Relaxed crystal structures

Cs3Bi2Br9 (P-3m1), relaxed in r2SCAN:
{"group": "P-3m1", "cell": {"a": 8.039, "c": 9.939}, "sites": [["Cs", "1a", 0, 0, 0], ["Cs", "2d", "1/3", "2/3", 0.3371], ["Bi", "2d", "1/3", "2/3", 0.8102], ["Br", "3e", 0.5, 0, 0], ["Br", "6i", 0.1673, 0.8327, 0.6625]]}

Rb3Sb2Br9 (P-3m1), relaxed in r2SCAN:
{"group": "P-3m1", "cell": {"a": 7.869, "c": 9.702}, "sites": [["Rb", "1a", 0, 0, 0], ["Rb", "2d", "1/3", "2/3", 0.3327], ["Sb", "2d", "1/3", "2/3", 0.8095], ["Br", "3e", 0.5, 0, 0], ["Br", "6i", 0.169, 0.831, 0.6604]]}

Rb3N2Br9 (P4/mmm), relaxed in r2SCAN:
{"group": "P4/mmm", "cell": {"a": 4.837, "c": 25.27}, "sites": [["Rb", "1c", 0.5, 0.5, 0], ["Rb", "2h", 0.5, 0.5, 0.349], ["N", "2h", 0.5, 0.5, 0.4784], ["Br", "1a", 0, 0, 0], ["Br", "2g", 0, 0, 0.1191], ["Br", "2g", 0, 0, 0.2132], ["Br", "2g", 0, 0, 0.3348], ["Br", "2g", 0, 0, 0.4519]]}

Cs3N2Br9 (Imm2), relaxed in r2SCAN:
{"group": "Imm2", "cell": {"a": 6.059, "b": 8.559, "c": 20.384}, "sites": [["Cs", "4d", 0, 0.2441, 0.605], ["Cs", "2b", 0, 0.5, 0.3538], ["N", "4d", 0, 0.0639, 0.3889], ["Br", "2a", 0, 0, -0.0053], ["Br", "4d", 0, 0.3022, -0.0067], ["Br", "2b", 0, 0.5, 0.1772], ["Br", "4d", 0, 0.1972, 0.1843], ["Br", "2b", 0, 0.5, 0.7856], ["Br", "4d", 0, 0.1987, 0.7881]]}

Cs3N2Br9 (Cm), relaxed in r2SCAN:
{"group": "Cm", "cell": {"a": 27.55, "b": 5.081, "c": 9.23, "beta": 117.63}, "sites": [["Cs", "2a", 0.58, 0, 0.83], ["Cs", "2a", 0.6675, 0, 0.4445], ["Cs", "2a", 0.3904, 0, 0.9241], ["N", "2a", 0.4586, 0, 0.473], ["N", "2a", 0.4447, 0, 0.3411], ["Br", "2a", 1.0268, 0, 1.1971], ["Br", "2a", 0.0737, 0, 0.5132], ["Br", "2a", 0.9854, 0, 0.8846], ["Br", "2a", 0.2387, 0, 0.7532], ["Br", "2a", 0.1515, 0, 0.1394], ["Br", "2a", 0.1979, 0, 0.9427], ["Br", "2a", 0.8325, 0, 0.3649], ["Br", "2a", 0.8149, 0, 0.6188], ["Br", "2a", 0.8448, 0, 1.1106]]}
